Relaxed point defects in Lu2O3 (Ia-3)

Each is one defect in a periodic cell, named by the atoms that it adds and removes. Nearby atoms may have rearranged, and its site needn't be the most stable one. Unless it was free, the lattice is the bulk crystal's, which may come from another functional.

N in place of one O atom (Lu32NO47, charge +1, atomic moments summing to 1.6 μB), loosely relaxed in r2SCAN:
80
Lattice="0 0 -10.3588 0 10.3588 0 10.3588 0 0" pbc="T T T"
Lu 2.592 8.107 -10.351
Lu 5.182 10.357 -10.356
Lu 7.753 2.229 -10.35
Lu 0.005 5.193 -10.345
O 3.694 1.342 -9.364
O 6.654 3.835 -9.363
O 1.468 6.53 -9.352
O 8.896 9.014 -9.361
O 9.356 1.464 -9.015
O 1.01 3.706 -9.018
O 6.187 6.644 -9.017
O 4.167 8.893 -9.013
O 6.522 1.003 -8.897
O 3.83 4.171 -8.903
O 9.014 6.189 -8.889
O 1.341 9.365 -8.888
Lu 5.184 2.597 -8.137
Lu 0.004 7.76 -8.127
Lu 2.251 5.185 -7.777
Lu 7.428 5.174 -7.775
Lu 2.938 10.351 -7.772
Lu 8.103 10.353 -7.785
Lu 0.001 2.589 -7.425
Lu 5.179 7.763 -7.431
O 6.528 9.342 -6.651
O 1.352 1.005 -6.586
O 4.205 1.455 -6.556
O 9.019 4.161 -6.645
O 3.832 6.187 -6.643
O 6.186 3.704 -6.533
O 1.008 6.654 -6.527
O 9.335 8.866 -6.538
O 8.894 1.326 -6.191
O 1.479 3.837 -6.2
O 6.649 6.518 -6.198
O 3.711 9.014 -6.191
Lu 2.692 2.301 -5.252
Lu 7.763 2.924 -5.19
Lu 0.008 5.187 -5.188
Lu 5.195 5.19 -5.182
Lu 2.598 7.428 -5.185
Lu 7.747 8.094 -5.175
Lu 5.187 10.347 -5.187
Lu 10.305 10.275 -5.235
O 6.641 1.34 -4.174
O 3.734 3.849 -4.173
O 8.889 6.509 -4.174
O 1.468 9.054 -4.173
N 0.973 1.532 -3.882
O 9.381 3.679 -3.834
O 4.172 6.65 -3.838
O 6.181 8.885 -3.836
O 3.81 1.019 -3.73
O 6.544 4.164 -3.718
O 1.347 6.205 -3.715
O 9.005 9.333 -3.719
Lu 5.189 2.594 -2.934
Lu 10.354 7.763 -2.925
Lu 2.935 5.188 -2.59
Lu 8.109 5.189 -2.596
Lu 2.299 10.316 -2.567
Lu 7.418 10.352 -2.591
Lu 10.294 2.64 -2.173
Lu 5.188 7.754 -2.248
O 8.999 1.008 -1.456
O 1.335 4.187 -1.464
O 6.532 6.179 -1.477
O 3.835 9.345 -1.474
O 4.168 3.715 -1.355
O 6.179 1.462 -1.348
O 9.349 6.644 -1.346
O 1.017 8.886 -1.345
O 1.466 1.355 -1.096
O 8.885 3.833 -1.002
O 3.713 6.529 -1.009
O 6.64 9.009 -1.009
Lu 2.594 2.94 -0.013
Lu 5.18 5.18 -0.005
Lu 7.763 7.423 0
Lu 10.355 10.353 -0.006

N in place of one O atom (Lu32NO47, charge +3, atomic moments summing to 1.5 μB), loosely relaxed in r2SCAN:
80
Lattice="0 0 -10.3588 0 10.3588 0 10.3588 0 0" pbc="T T T"
Lu 7.73 2.234 -10.34
Lu 2.627 2.948 -10.342
Lu 0.009 5.23 -10.322
Lu 5.164 5.192 -10.331
Lu 7.749 7.449 -10.31
Lu 2.608 8.091 -10.312
Lu 5.194 10.349 -10.331
Lu 10.349 10.312 -10.323
O 3.699 1.34 -9.355
O 6.658 3.842 -9.355
O 1.465 6.53 -9.335
O 8.895 9.009 -9.333
O 9.357 1.472 -9.022
O 1 3.708 -9.022
O 6.187 6.642 -8.988
O 4.171 8.898 -8.988
O 6.526 1.01 -8.892
O 3.832 4.169 -8.893
O 9.018 6.178 -8.858
O 1.341 9.363 -8.858
Lu 5.18 2.59 -8.153
Lu 0.002 7.768 -8.128
Lu 2.284 5.197 -7.784
Lu 7.428 5.183 -7.762
Lu 8.075 10.341 -7.784
Lu 2.934 10.353 -7.763
Lu 10.357 2.592 -7.421
Lu 5.179 7.768 -7.413
O 3.841 6.192 -6.609
O 6.518 9.344 -6.609
O 1.362 1.029 -6.548
O 4.217 1.474 -6.545
O 6.144 3.702 -6.543
O 8.997 4.146 -6.546
O 1.032 6.698 -6.525
O 9.323 8.834 -6.528
O 8.875 1.295 -6.213
O 1.489 3.879 -6.216
O 6.66 6.516 -6.183
O 3.7 9.021 -6.182
Lu 2.737 2.333 -5.307
Lu 7.629 2.848 -5.305
Lu 0.063 5.305 -5.286
Lu 10.295 10.222 -5.291
Lu 5.204 5.216 -5.162
Lu 2.62 7.456 -5.153
Lu 7.736 8.08 -5.153
Lu 5.155 10.321 -5.161
O 6.593 1.315 -4.168
N 0.4 2.124 -4.19
O 3.768 3.862 -4.168
O 9.919 3.104 -4.121
O 8.894 6.428 -4.14
O 1.465 9.109 -4.141
O 4.181 6.659 -3.815
O 6.178 8.879 -3.814
O 3.681 1.075 -3.732
O 6.681 4.103 -3.733
O 1.34 6.202 -3.719
O 9.019 9.334 -3.72
Lu 5.182 2.59 -2.921
Lu 0 7.768 -2.899
Lu 2.943 5.197 -2.578
Lu 7.417 10.341 -2.578
Lu 8.023 5.287 -2.5
Lu 2.333 10.256 -2.5
Lu 5.179 7.77 -2.221
Lu 10.351 2.599 -1.918
O 9.012 0.99 -1.436
O 1.346 4.194 -1.436
O 6.503 6.205 -1.441
O 3.853 9.336 -1.441
O 6.178 1.453 -1.344
O 4.181 3.726 -1.345
O 9.324 6.679 -1.309
O 1.032 8.861 -1.31
O 1.48 1.334 -1.076
O 8.87 3.853 -1.07
O 3.709 6.528 -0.993
O 6.648 9.012 -0.993

N in place of one O atom (Lu32NO47, atomic moments summing to 0.7 μB), loosely relaxed in r2SCAN:
80
Lattice="0 0 -10.3588 0 10.3588 0 10.3588 0 0" pbc="T T T"
Lu 7.76 2.241 -10.358
Lu 10.353 5.189 -10.353
O 3.709 1.345 -9.363
O 6.642 3.834 -9.351
O 1.469 6.528 -9.354
O 8.89 9.012 -9.36
O 9.348 1.467 -9.015
O 1.005 3.714 -9.016
O 6.185 6.644 -9.018
O 4.173 8.883 -9.026
O 6.524 0.998 -8.898
O 3.832 4.171 -8.895
O 9.009 6.191 -8.887
O 1.345 9.347 -8.898
Lu 5.183 2.587 -8.127
Lu 0 7.765 -8.119
Lu 2.244 5.182 -7.775
Lu 7.424 5.175 -7.77
Lu 2.939 10.354 -7.783
Lu 8.115 10.353 -7.773
Lu 0.002 2.585 -7.431
Lu 5.178 7.765 -7.429
O 1.352 1.01 -6.675
O 3.835 6.183 -6.651
O 6.525 9.345 -6.654
O 9.015 4.167 -6.646
O 4.201 1.444 -6.549
O 6.189 3.702 -6.528
O 1.007 6.645 -6.526
O 9.339 8.869 -6.54
O 8.898 1.336 -6.188
O 1.471 3.835 -6.198
O 6.649 6.522 -6.196
O 3.709 9.008 -6.196
Lu 2.633 2.264 -5.227
Lu 7.776 2.929 -5.179
Lu 0.004 5.171 -5.176
Lu 5.19 5.18 -5.184
Lu 2.593 7.421 -5.184
Lu 7.77 8.105 -5.182
Lu 0.01 10.33 -5.207
Lu 5.182 10.349 -5.185
O 6.648 1.34 -4.177
O 3.731 3.838 -4.183
O 8.893 6.515 -4.176
O 1.475 9.013 -4.173
N 0.993 1.535 -3.853
O 9.36 3.696 -3.823
O 4.174 6.645 -3.84
O 6.188 8.885 -3.838
O 3.831 1.007 -3.723
O 6.533 4.168 -3.715
O 1.35 6.184 -3.715
O 9.012 9.339 -3.721
Lu 5.183 2.589 -2.943
Lu 0.002 7.767 -2.942
Lu 2.259 0.001 -2.593
Lu 2.937 5.171 -2.597
Lu 8.112 5.18 -2.59
Lu 7.427 10.356 -2.596
Lu 5.178 7.765 -2.254
Lu 10.342 2.615 -2.184
O 6.522 6.187 -1.476
O 3.82 9.356 -1.487
O 8.998 1.005 -1.45
O 6.182 1.466 -1.352
O 4.173 3.708 -1.352
O 1.348 4.195 -1.447
O 1.005 8.893 -1.353
O 9.349 6.655 -1.349
O 1.469 1.348 -1.021
O 8.862 3.858 -0.982
O 3.71 6.525 -1.015
O 6.641 9.01 -1.015
Lu 5.178 0.001 -0.008
Lu 2.591 2.942 -0.002
Lu 5.178 5.179 -0.006
Lu 7.765 7.423 -0.004
Lu 2.585 8.113 -0.009
Lu 10.356 10.355 -0.004
